Relaxed structures from a DFT study of a Si dangling bond (backed by two Si and one O) near the interface of La-doped HfO2/SiO2 on Si(001)

They can include metastable forms and reference structures, such as a clean host or a free molecule. Learned potentials proposed many of the starting structures, and made any amorphous part.

A reaction's end (H5Hf29La4O128Si122, net moment 1 μB), relaxed in r2SCAN:
288
Lattice="10.8885 0 0 0 10.8885 0 -0.2157 0.2866 38.3443" pbc="T T T"
H 5.088 9.473 0
Si 3.613 9.636 0.03
Si 7.394 1.493 0.186
Si 6.529 6.512 0.429
Si 1.783 7.078 0.427
Si 10.012 10.038 0.446
Si 9.349 3.921 0.504
Si 4.366 4.304 0.5
Si 0.825 0.909 0.634
Si 5.598 2.599 1.524
Si 0.086 8.211 1.622
Si 8.322 0.043 1.795
Si 10.858 2.712 1.841
Si 8.118 5.42 1.778
Si 2.837 5.491 1.822
Si 2.652 10.846 1.783
Si 5.547 8.011 1.921
Si 4.145 1.355 2.966
Si 9.567 6.84 2.992
Si 6.801 3.988 3.093
Si 1.412 4.095 3.084
Si 6.884 9.538 3.065
Si 1.368 9.477 3.167
Si 9.53 1.411 3.262
Si 4.117 6.793 3.266
Si 2.794 2.709 4.4
Si 0.015 5.468 4.404
Si 8.235 8.169 4.425
Si 5.465 10.887 4.393
Si 5.481 5.364 4.505
Si 2.724 8.158 4.548
Si 0.033 10.878 4.51
Si 8.137 2.737 4.555
Si 6.778 1.336 5.844
Si 1.424 1.364 5.81
Si 4.097 4.041 5.842
Si 9.55 4.126 5.813
Si 1.351 6.782 5.846
Si 6.864 6.789 5.791
Si 4.12 9.549 5.814
Si 9.555 9.512 5.836
Si 0.024 2.738 7.144
Si 5.479 8.158 7.143
Si 5.436 2.698 7.213
Si 2.73 5.416 7.174
Si 8.203 5.462 7.198
Si 0.016 8.164 7.202
Si 2.764 10.893 7.192
Si 8.176 10.866 7.167
Si 9.533 1.365 8.501
Si 1.367 4.077 8.535
Si 6.817 4.083 8.534
Si 4.102 6.8 8.506
Si 1.389 9.526 8.549
Si 6.819 9.52 8.528
Si 4.084 1.36 8.581
Si 9.546 6.825 8.565
Si 2.696 2.717 9.909
Si 8.148 2.689 9.885
Si 5.451 5.45 9.888
Si 0.028 5.455 9.889
Si 2.748 8.141 9.896
Si 8.168 8.179 9.901
Si 0.025 10.928 9.874
Si 5.479 10.895 9.893
Si 4.07 4.077 11.231
Si 9.538 4.061 11.175
Si 4.116 9.537 11.212
Si 9.525 9.589 11.207
Si 1.347 1.384 11.306
Si 6.777 1.368 11.321
Si 1.394 6.778 11.286
Si 6.811 6.812 11.254
Si 8.172 5.368 12.525
Si 0.001 8.226 12.52
Si -0.053 2.78 12.636
Si 5.461 8.214 12.591
Si 2.782 10.893 12.583
Si 8.202 10.918 12.645
Si 5.334 2.724 12.667
Si 2.742 5.362 12.663
Si 9.55 6.779 13.774
Si 6.764 4.092 13.935
Si 4.118 6.816 13.91
Si 1.37 9.578 13.886
Si 9.49 1.45 14.046
Si 6.827 9.562 13.99
Si 3.967 1.369 14.125
Si 1.35 4.01 14.099
Si 0.381 0.403 15.127
Si 8.001 7.864 15.118
Si 5.704 5.726 15.241
Si 0.278 5.804 15.164
Si 2.542 7.995 15.154
Si 5.674 0.255 15.321
Si 2.038 2.126 15.444
Si 7.83 2.571 15.365
O 1.41 6.903 15.606
O 6.871 6.816 15.688
O 6.758 1.395 15.801
O 8.939 8.341 16.374
H 5.11 5.155 16.475
O 3.227 8.541 16.533
H -0.012 10.783 16.458
O 10.486 5.418 16.59
O 8.256 3.383 16.72
O 5.082 10.448 16.677
O 2.064 2.328 17.109
Si 3.823 9.755 17.403
O 2.656 10.802 17.704
Si 8.927 8.305 17.974
Si 8.16 3.952 18.232
Si 10.535 5.621 18.174
Si 1.93 1.224 18.327
O 7.255 5.293 18.372
O 7.438 7.961 18.49
O 9.423 9.744 18.466
O 0.376 0.812 18.629
O 9.9 7.099 18.59
O 9.64 4.401 18.741
O 1.131 5.589 18.801
O 4.343 9.159 18.816
O 7.528 2.795 19.14
O 5.201 6.69 19.099
Si 6.824 6.622 19.201
Si 10.311 10.678 19.457
O 2.598 1.662 19.727
Si 4.287 7.838 19.778
O 5.741 0.97 19.904
O 2.816 7.207 20.048
Si 2.056 5.769 20.117
O 3.211 4.642 20.172
O 0.335 9.553 20.238
Si 6.572 2.272 20.325
O 9.385 0.58 20.484
O 5.59 3.548 20.718
O 7.298 6.682 20.741
O 2.889 9.86 20.882
O 5.113 8.454 21.05
Hf 4.754 10.595 21.077
O 0.572 3.106 21.241
Si 4.27 4.279 21.345
O 1.046 5.665 21.41
La 9.919 7.41 21.469
Si 1.416 9.77 21.474
O 9.47 5.004 21.57
O 8.464 9.191 21.644
Hf 2.097 1.947 21.66
O 7.46 2.091 21.675
Si 0.024 4.415 21.968
O 4.924 5.556 22.093
O 1.073 0.297 22.203
Hf 8.377 0.282 22.164
O 3.924 0.954 22.319
Hf 6.786 8.306 22.326
O 3.445 3.412 22.426
O 1.081 8.531 22.41
O 6.307 10.415 22.392
La 7.33 4.591 22.534
O 7.82 6.816 23.149
O 9.639 0.565 23.598
O -0.027 4.155 23.553
O 2.631 6.799 23.67
O 10.2 7.447 23.754
O 5.276 8.151 23.828
O 1.929 1.998 23.911
Hf 4.478 6.386 23.914
O 5.769 2.655 24.072
Hf 3.983 1.828 24.176
O 7.556 9.145 24.328
Hf 1.146 7.871 24.413
O 6.203 5.228 24.489
Hf 0.475 0.838 24.607
O 1.34 9.913 24.912
Hf 8.627 7.508 24.964
O 4.141 10.864 24.974
Hf 5.837 9.776 25.217
O 0.772 6.053 25.43
Hf 10.676 4.32 25.516
O 8.966 5.519 25.566
O 10.323 2.209 25.739
Hf 5.924 3.754 25.796
O 4.156 5.846 25.848
O 4.147 2.73 26.145
O 9.813 8.509 26.243
O 2.242 7.942 26.272
O 7.646 3.074 26.42
O 4.773 8.727 26.538
Hf 2.737 9.901 26.512
O 1.817 0.917 26.62
O 6.622 10.953 26.609
O 1.496 3.999 26.798
Hf 2.287 5.946 26.768
O 7.383 7.443 26.806
Hf 5.349 6.921 27.338
Hf 9.097 2.043 27.432
O 6.262 5.097 27.387
O 9.842 4.15 27.526
Hf 8.252 5.488 27.528
O 9.606 10.968 27.7
Hf 3.083 2.05 27.764
O 3.987 10.96 27.896
Hf 8.917 8.841 27.962
O 3.744 6.019 28.274
O 1.644 9.615 28.338
O 1.025 6.169 28.374
Hf 6.077 0.421 28.485
O 9.169 6.859 28.682
O 10.682 2.19 28.785
Hf 0.609 4.11 28.816
O 7.535 1.841 28.923
O 4.959 2.197 29.007
O 7.346 9.686 29.01
O 2.458 3.445 29.129
Hf 0.271 11.095 29.117
O 5.702 7.319 29.272
O 7.991 4.678 29.418
O 10.261 9.206 29.433
O 2.18 0.981 29.512
Hf 1.044 7.795 29.636
O 3.1 8.073 29.782
Hf 3.172 10.097 29.888
Hf 6.611 3.364 30.103
O 5.176 10.294 30.091
Hf 4.053 6.248 30.22
O 5.017 4.504 30.5
O -0.139 4.731 30.641
Hf 6.383 8.722 30.611
O 2.118 5.823 30.829
Hf 9.003 5.966 30.795
O 8.011 7.685 30.878
O 10.65 7.227 31.002
O 10.652 0.607 31.095
La 3.5 2.401 31.111
O 1.377 9.374 31.082
O 6.022 2.082 31.628
O 1.084 2.971 31.656
O 4.998 7.567 31.697
O 7.707 4.433 31.843
Si 1.266 4.743 31.792
O 3.279 10.932 31.781
La 9.659 9.048 31.934
Si -0.106 1.904 32.057
O 9.302 2.514 32.109
O 7.15 9.659 32.464
O 2.842 4.319 32.556
O 9.209 6.636 32.931
Si 8.38 3.51 32.998
Hf 2.163 9.76 32.953
O 0.598 5.304 33.146
Si 5.959 2.047 33.257
Si 4.511 7.534 33.259
O 2.969 7.999 33.301
O 0.287 1.481 33.583
O 4.766 3.128 33.614
O 4.719 5.955 33.633
Si 3.914 4.539 33.748
O 5.701 0.545 33.812
O 0.176 9.843 33.771
O 7.327 2.634 33.857
Si 10.082 5.684 33.869
Si 6.375 9.928 33.876
O 9.262 4.293 34.084
O 5.354 8.661 34.07
O 2.854 10.829 34.457
Si -0.152 0.32 34.636
O 9.216 0.568 35.126
O 3.25 4.644 35.194
O 10.433 6.238 35.346
O 7.251 9.889 35.259
Si 2.391 0.609 35.82
O 2.638 2.199 35.794
O 0.782 0.343 35.942
Si 8.162 10.83 36.219
Si 2.507 3.718 36.273
O 0.97 4.198 36.376
Si 0.096 5.529 36.686
O 7.205 0.978 37.062
O 3.14 10.835 37.063
O 9.082 10.024 37.305
O 1 6.63 37.436
O 9.753 5.067 37.613
H 6.905 7.465 37.586
H 1.036 1.804 37.709
O 3.264 3.898 37.675
O 8.138 3.067 38.216
O 5.202 5.697 38.225
O 2.659 8.466 38.229

A reaction's end (H5Hf29La4O128Si122, net moment 1 μB), relaxed in r2SCAN:
288
Lattice="10.8885 0 0 0 10.8885 0 -0.2157 0.2866 38.3443" pbc="T T T"
Si 7.35 1.524 0.16
Si 3.556 9.511 0.304
Si 6.424 6.641 0.38
Si 9.258 3.995 0.48
Si 4.289 4.378 0.536
Si 1.645 7.042 0.471
Si 9.948 10.066 0.512
Si 0.687 0.991 0.622
Si 5.531 2.655 1.509
Si 5.315 8.372 1.546
Si 8.02 5.533 1.722
Si -0.01 8.239 1.666
Si 2.5 0.068 1.789
Si 8.251 0.118 1.811
Si 10.759 2.809 1.839
Si 2.771 5.556 1.876
Si 4.037 1.446 2.951
Si 9.445 6.908 3.004
Si 6.734 9.63 2.98
Si 6.727 4.08 3.055
Si 1.315 4.174 3.101
Si 4.083 7.013 3.123
Si 1.256 9.562 3.183
Si 9.442 1.511 3.263
Si 5.364 0.089 4.366
Si 2.701 2.796 4.401
Si 5.403 5.531 4.401
Si 10.804 5.551 4.405
Si 8.086 8.261 4.376
Si 10.816 0.082 4.515
Si 8.049 2.841 4.544
Si 2.662 8.259 4.514
Si 1.337 1.447 5.811
Si 6.683 1.432 5.816
Si 4.017 4.189 5.769
Si 9.464 4.209 5.817
Si 1.275 6.88 5.812
Si 6.771 6.88 5.777
Si 4.037 9.643 5.805
Si 9.424 9.602 5.8
Si 10.83 2.822 7.144
Si 2.647 5.517 7.149
Si 5.393 8.248 7.134
Si 2.683 0.092 7.186
Si 8.075 0.074 7.152
Si 5.347 2.826 7.16
Si 8.118 5.555 7.186
Si 10.807 8.261 7.158
Si 9.449 1.447 8.493
Si 4.008 1.471 8.547
Si 1.294 4.169 8.52
Si 6.735 4.172 8.518
Si 4.019 6.888 8.497
Si 9.471 6.917 8.543
Si 1.298 9.611 8.527
Si 6.735 9.609 8.52
Si -0.053 0.122 9.865
Si 5.399 0.11 9.872
Si 2.624 2.808 9.895
Si 8.069 2.777 9.875
Si -0.047 5.547 9.873
Si 5.374 5.536 9.877
Si 2.662 8.228 9.882
Si 8.097 8.268 9.886
Si 9.468 4.148 11.163
Si 4.003 4.156 11.224
Si 6.743 6.896 11.241
Si 4.039 9.63 11.193
Si 9.457 9.666 11.202
Si 1.278 1.468 11.291
Si 6.705 1.452 11.313
Si 1.32 6.86 11.28
Si 8.104 5.452 12.52
Si -0.069 8.304 12.525
Si 8.136 0.109 12.633
Si 10.772 2.865 12.624
Si 5.395 8.304 12.573
Si 2.709 10.976 12.576
Si 5.266 2.804 12.668
Si 2.676 5.442 12.653
Si 9.488 6.847 13.783
Si 6.702 4.171 13.936
Si 4.057 6.899 13.891
Si 1.305 9.658 13.888
Si 9.431 1.527 14.03
Si 6.774 9.633 13.984
Si 3.906 1.436 14.127
Si 1.298 4.079 14.095
Si 0.315 0.483 15.13
Si 7.945 7.935 15.13
Si 2.488 8.072 15.148
Si 5.639 5.809 15.235
Si 0.232 5.869 15.163
Si 5.622 0.32 15.318
Si 7.775 2.64 15.356
Si 1.985 2.191 15.456
O 1.355 6.981 15.598
O 6.802 6.897 15.694
O 6.7 1.468 15.794
O 8.887 8.394 16.391
H 5.032 5.242 16.466
O 3.188 8.599 16.527
H -0.089 10.872 16.461
O 10.473 5.459 16.598
O 8.226 3.434 16.715
O 5.054 10.496 16.678
O 2.032 2.374 17.125
Si 3.801 9.796 17.41
O 2.644 10.85 17.722
Si 8.913 8.338 17.993
Si 8.147 3.983 18.234
Si 10.525 5.652 18.182
Si 1.918 1.269 18.347
O 7.246 5.325 18.386
O 7.431 7.995 18.529
O 9.435 9.766 18.488
O 9.889 7.128 18.595
O 0.37 0.844 18.655
O 9.63 4.427 18.741
O 1.119 5.619 18.82
O 4.326 9.182 18.815
O 7.524 2.817 19.138
O 5.196 6.716 19.116
Si 6.818 6.648 19.223
Si 10.315 10.703 19.482
O 2.594 1.701 19.747
Si 4.283 7.868 19.787
O 5.74 0.989 19.921
Si 2.059 5.795 20.127
O 2.81 7.239 20.06
O 3.222 4.676 20.173
Si 6.574 2.294 20.329
O 0.34 9.59 20.28
O 9.381 0.601 20.503
O 5.596 3.573 20.719
O 7.295 6.693 20.765
O 2.891 9.899 20.91
O 5.118 8.481 21.058
Hf 4.767 10.614 21.104
O 0.592 3.118 21.268
Si 4.277 4.307 21.349
O 1.065 5.682 21.432
La 9.941 7.428 21.503
Si 1.424 9.797 21.516
O 9.493 5.019 21.592
Hf 2.126 1.971 21.69
O 7.462 2.11 21.679
O 8.475 9.202 21.668
Si 0.047 4.43 21.992
O 4.933 5.579 22.105
Hf 8.373 0.296 22.178
O 1.089 0.322 22.265
Hf 6.797 8.31 22.347
O 3.942 0.966 22.357
O 3.457 3.435 22.428
O 6.322 10.421 22.411
La 7.343 4.606 22.529
O 1.093 8.56 22.453
O 7.841 6.822 23.171
O 9.642 0.57 23.609
O 0.006 4.166 23.576
O 2.655 6.826 23.709
O 10.229 7.433 23.781
Hf 4.499 6.385 23.942
O 5.303 8.148 23.852
O 1.966 2.008 23.955
O 5.798 2.609 24.094
Hf 4.009 1.8 24.23
O 7.584 9.136 24.359
O 6.219 5.193 24.495
Hf 1.164 7.881 24.463
Hf 0.493 0.822 24.584
Hf 8.654 7.495 24.994
O 1.37 9.926 24.967
O 4.178 10.844 25.027
Hf 5.879 9.756 25.27
Hf 10.726 4.311 25.542
O 0.809 6.052 25.468
O 9.007 5.5 25.593
O 10.393 2.183 25.761
Hf 5.998 3.706 25.808
O 4.191 5.869 25.879
O 4.214 2.71 26.195
O 2.263 7.947 26.32
O 9.865 8.485 26.264
O 7.71 3.007 26.43
O 4.823 8.698 26.583
Hf 2.788 9.893 26.578
O 1.895 0.896 26.726
O 6.677 10.928 26.655
O 1.542 4.008 26.825
Hf 2.331 5.95 26.805
O 7.44 7.42 26.838
O 6.327 5.066 27.382
Hf 5.405 6.887 27.369
Hf 9.17 2.007 27.457
O 9.89 4.119 27.553
Hf 8.313 5.477 27.56
O 9.692 10.934 27.746
Hf 3.188 2.009 27.833
Hf 9.019 8.815 28.014
O 4.073 10.919 27.959
O 3.806 5.98 28.312
O 1.09 6.154 28.424
O 1.732 9.585 28.429
Hf 6.155 0.375 28.539
O 9.248 6.835 28.709
O -0.138 2.164 28.825
Hf 0.68 4.08 28.826
O 7.621 1.805 28.959
O 7.422 9.634 29.038
O 5.046 2.155 29.061
O 2.523 3.412 29.172
Hf 0.361 11.081 29.165
O 5.787 7.258 29.309
O 8.046 4.669 29.447
O 10.359 9.187 29.504
O 2.276 0.947 29.59
Hf 1.157 7.758 29.716
O 3.22 8.042 29.829
Hf 3.257 10.062 29.985
Hf 6.709 3.319 30.146
O 5.263 10.247 30.159
Hf 4.139 6.199 30.258
O 5.114 4.46 30.54
Hf 6.475 8.66 30.644
O -0.045 4.669 30.674
Hf 9.092 5.921 30.83
O 2.185 5.82 30.861
O 8.112 7.646 30.914
O -0.162 7.175 31.043
O -0.073 0.55 31.176
La 3.596 2.374 31.161
O 1.507 9.273 31.209
O 6.118 2.031 31.662
O 1.194 2.93 31.755
Si 1.352 4.71 31.819
O 5.117 7.473 31.758
O 7.863 4.296 31.858
O 3.361 10.916 31.878
La 9.777 8.997 32.003
Si 0.066 1.814 32.185
O 9.455 2.365 32.292
O 7.255 9.624 32.47
O 2.956 4.329 32.561
O 9.264 6.561 32.946
Si 8.497 3.409 33.066
Hf 2.297 9.723 33.075
O 0.677 5.263 33.172
Si 6.042 1.99 33.287
Si 4.638 7.468 33.324
O 3.105 7.957 33.372
O 4.84 3.066 33.63
O 0.538 1.358 33.693
O 5.773 0.487 33.821
Si 3.993 4.48 33.793
O 4.807 5.895 33.752
O 7.404 2.568 33.913
Si 10.154 5.629 33.886
O 0.309 9.754 33.888
Si 6.485 9.891 33.883
O 9.345 4.24 34.142
O 5.51 8.594 34.112
O 3.073 10.687 34.636
Si 0.057 11.116 34.783
O 3.278 4.481 35.214
O 7.411 9.916 35.227
O 9.435 0.568 35.266
O 10.508 6.214 35.346
H 7.079 4.609 35.872
H 6.517 5.091 35.932
Si 2.631 0.435 36.025
O 2.768 2.051 36.038
O 1.008 11.038 36.091
Si 8.258 10.85 36.243
Si 2.514 3.611 36.325
O 0.965 4.094 36.33
Si 0.105 5.436 36.672
O 7.263 1.009 37.035
O 3.478 10.67 37.258
O 9.059 9.995 37.374
O 9.708 5.003 37.533
O 0.974 6.506 37.495
H 0.831 1.838 37.655
O 3.159 3.97 37.743
O 8.038 3.138 38.224
O 5.082 5.804 38.242
O 2.421 8.502 38.249

A reaction's end (H5Hf29La4O128Si122, net moment 1 μB), relaxed in r2SCAN:
288
Lattice="10.8885 0 0 0 10.8885 0 -0.2157 0.2866 38.3443" pbc="T T T"
H 9.086 6.822 0.147
Si 7.308 1.493 0.168
Si 6.273 6.676 0.221
Si 3.499 9.479 0.307
Si 9.253 3.959 0.397
Si 1.59 7.015 0.497
Si 9.937 10.057 0.526
Si 0.648 1.008 0.616
Si 4.228 4.335 0.578
Si 8.326 5.973 1.157
Si 5.498 2.621 1.513
Si 5.249 8.346 1.547
Si -0.003 8.264 1.724
Si 2.471 0.084 1.768
Si 8.223 0.096 1.814
Si 10.696 2.805 1.85
Si 2.729 5.541 1.904
Si 4.006 1.435 2.958
Si 6.689 4.024 3.048
Si 9.427 6.931 3.014
Si 6.691 9.609 2.969
Si 1.265 4.161 3.108
Si 4.051 6.999 3.135
Si 1.269 9.589 3.195
Si 9.411 1.488 3.271
Si 5.337 0.076 4.364
Si 2.669 2.788 4.399
Si 5.412 5.53 4.375
Si 10.758 5.541 4.405
Si 8.051 8.258 4.377
Si 10.802 0.08 4.524
Si 8.031 2.837 4.541
Si 2.651 8.262 4.524
Si 4.008 4.182 5.748
Si 1.316 1.446 5.822
Si 6.657 1.423 5.81
Si 9.439 4.201 5.826
Si 1.246 6.878 5.801
Si 6.753 6.874 5.78
Si 4.023 9.636 5.819
Si 9.403 9.595 5.796
Si 8.058 0.07 7.148
Si 2.632 5.515 7.131
Si 5.377 8.24 7.141
Si 2.664 0.089 7.191
Si 5.327 2.821 7.152
Si 10.81 2.82 7.151
Si 8.097 5.55 7.191
Si 10.787 8.256 7.156
Si 9.429 1.442 8.495
Si 3.991 1.469 8.546
Si 1.282 4.169 8.514
Si 6.713 4.166 8.517
Si 3.997 6.881 8.495
Si 9.455 6.912 8.543
Si 1.278 9.605 8.527
Si 6.721 9.605 8.52
Si 5.384 0.108 9.87
Si 10.818 0.117 9.865
Si 2.609 2.807 9.893
Si 8.051 2.774 9.874
Si 5.354 5.532 9.875
Si 10.829 5.545 9.871
Si 2.644 8.224 9.881
Si 8.083 8.265 9.887
Si 9.454 4.145 11.16
Si 3.988 4.153 11.225
Si 6.727 6.892 11.237
Si 4.024 9.627 11.19
Si 9.443 9.662 11.203
Si 6.69 1.449 11.314
Si 1.263 1.466 11.287
Si 1.305 6.858 11.281
Si 8.09 5.45 12.517
Si 10.806 8.302 12.527
Si 8.123 0.107 12.632
Si 10.759 2.862 12.621
Si 5.382 8.302 12.57
Si 2.696 10.975 12.573
Si 5.253 2.803 12.668
Si 2.663 5.441 12.653
Si 9.474 6.844 13.783
Si 6.69 4.17 13.936
Si 4.045 6.898 13.89
Si 1.293 9.657 13.887
Si 9.419 1.525 14.028
Si 6.762 9.631 13.982
Si 3.894 1.434 14.125
Si 1.286 4.076 14.092
Si 0.305 0.483 15.129
Si 7.933 7.934 15.131
Si 2.477 8.072 15.147
Si 5.627 5.81 15.235
Si 0.221 5.867 15.16
Si 5.612 0.319 15.315
Si 7.766 2.639 15.354
Si 1.975 2.191 15.453
O 1.342 6.981 15.594
O 6.79 6.898 15.697
O 6.69 1.468 15.791
O 8.879 8.395 16.389
H 5.017 5.243 16.465
O 3.176 8.599 16.526
H 10.79 10.87 16.46
O 10.467 5.455 16.596
O 8.223 3.433 16.711
O 5.047 10.492 16.673
O 2.026 2.376 17.122
Si 3.794 9.795 17.407
O 2.64 10.851 17.718
Si 8.912 8.338 17.991
Si 8.146 3.983 18.23
Si 10.524 5.651 18.18
Si 1.915 1.272 18.344
O 7.245 5.325 18.381
O 7.431 7.996 18.529
O 9.437 9.765 18.487
O 9.889 7.128 18.591
O 0.368 0.846 18.653
O 9.628 4.427 18.741
O 1.119 5.619 18.817
O 4.322 9.182 18.811
O 7.523 2.816 19.134
O 5.197 6.716 19.114
Si 6.819 6.647 19.221
Si 10.316 10.703 19.481
O 2.593 1.704 19.743
Si 4.285 7.87 19.783
O 5.742 0.989 19.922
Si 2.062 5.796 20.122
O 2.812 7.241 20.057
O 3.225 4.678 20.168
Si 6.576 2.295 20.328
O 0.344 9.593 20.28
O 9.382 0.602 20.502
O 5.6 3.576 20.717
O 7.298 6.69 20.763
O 2.893 9.905 20.913
O 5.122 8.483 21.053
Hf 4.77 10.616 21.107
O 0.596 3.121 21.272
Si 4.28 4.311 21.345
O 1.072 5.686 21.429
La 9.947 7.43 21.502
Si 1.425 9.802 21.518
O 9.5 5.02 21.601
Hf 2.13 1.974 21.688
O 7.466 2.111 21.677
O 8.478 9.205 21.663
Si 0.057 4.435 21.997
O 4.933 5.583 22.101
Hf 8.376 0.298 22.178
O 1.09 0.327 22.265
Hf 6.802 8.31 22.343
O 3.948 0.972 22.357
O 3.46 3.44 22.425
O 6.324 10.422 22.419
La 7.345 4.608 22.527
O 1.095 8.566 22.457
O 7.849 6.826 23.165
O 9.646 0.576 23.609
O 0.031 4.178 23.581
O 2.657 6.836 23.718
O 10.237 7.427 23.776
O 5.309 8.151 23.847
Hf 4.502 6.391 23.939
O 1.974 2.013 23.952
O 5.805 2.624 24.084
Hf 4.016 1.812 24.229
O 7.593 9.137 24.354
O 6.228 5.204 24.492
Hf 1.164 7.89 24.471
Hf 0.5 0.829 24.581
Hf 8.664 7.497 24.988
O 1.38 9.935 24.966
O 4.187 10.854 25.024
Hf 5.889 9.766 25.259
Hf 10.741 4.319 25.547
O 0.811 6.068 25.484
O 9.016 5.504 25.592
O 10.407 2.193 25.759
Hf 6.015 3.713 25.805
O 4.201 5.874 25.875
O 4.232 2.717 26.193
O 9.882 8.495 26.248
O 2.272 7.957 26.328
O 7.725 3.006 26.419
O 4.837 8.702 26.571
Hf 2.802 9.903 26.572
O 1.912 0.905 26.724
O 6.686 10.932 26.651
O 1.555 4.021 26.824
Hf 2.345 5.957 26.806
O 7.461 7.432 26.84
O 6.348 5.075 27.374
Hf 5.423 6.893 27.359
Hf 9.185 2.016 27.456
O 9.907 4.128 27.56
Hf 8.335 5.489 27.562
O 9.709 10.943 27.739
Hf 3.209 2.011 27.833
Hf 9.03 8.827 27.998
O 4.088 10.92 27.959
O 3.83 5.98 28.304
O 1.126 6.156 28.445
O 1.741 9.6 28.423
Hf 6.17 0.381 28.536
O 9.289 6.848 28.695
O -0.122 2.172 28.827
Hf 0.703 4.087 28.841
O 7.637 1.817 28.952
O 7.44 9.646 29.03
O 5.062 2.161 29.058
O 2.542 3.406 29.163
Hf 0.375 11.096 29.168
O 5.802 7.269 29.295
O 8.056 4.688 29.448
O 10.365 9.201 29.497
O 2.292 0.95 29.596
Hf 1.146 7.794 29.684
O 3.206 8.034 29.833
Hf 3.271 10.064 29.984
Hf 6.722 3.326 30.143
Hf 4.151 6.201 30.249
O 5.278 10.243 30.152
O 5.119 4.456 30.559
Hf 6.497 8.662 30.632
O -0.033 4.669 30.682
Hf 9.118 5.923 30.828
O 2.253 5.72 30.892
O 8.14 7.652 30.888
O -0.127 7.177 31.037
O -0.078 0.551 31.176
La 3.611 2.39 31.173
O 1.513 9.291 31.198
O 6.159 2.009 31.64
O 1.203 2.918 31.744
O 5.136 7.48 31.739
O 7.87 4.302 31.856
Si 1.368 4.681 31.856
O 3.38 10.914 31.877
La 9.793 8.999 32.002
Si 0.073 1.81 32.187
O 9.476 2.388 32.294
O 7.281 9.61 32.468
O 2.92 4.269 32.693
O 9.269 6.591 32.941
Si 8.505 3.419 33.066
Hf 2.314 9.715 33.068
O 0.659 5.27 33.173
Si 6.079 1.967 33.264
Si 4.657 7.46 33.305
O 3.123 7.946 33.353
O 4.885 3.048 33.59
O 0.544 1.353 33.694
O 4.835 5.885 33.715
O 5.797 0.469 33.806
Si 4.051 4.457 33.828
O 7.43 2.55 33.906
Si 10.145 5.651 33.889
O 0.328 9.749 33.888
Si 6.506 9.874 33.878
O 9.324 4.27 34.145
O 5.527 8.58 34.101
O 3.09 10.663 34.634
Si 0.07 11.109 34.785
O 7.422 9.901 35.228
O 9.448 0.55 35.276
O 3.527 4.442 35.334
O 10.507 6.226 35.352
Si 2.651 0.412 36.023
O 2.826 2.024 36.039
O 1.025 11.042 36.09
O 1.088 4.134 36.151
Si 8.267 10.834 36.249
Si 2.597 3.588 36.327
Si 0.13 5.362 36.619
O 7.269 0.993 37.039
H 6.434 7.525 37.243
O 3.473 10.622 37.258
O 9.781 4.664 37.362
O 9.058 9.976 37.385
H 0.777 1.86 37.644
O 0.866 6.423 37.578
O 3.06 3.904 37.826
O 5.003 5.736 38.24
O 2.362 8.469 38.239
O 7.92 3.156 38.271
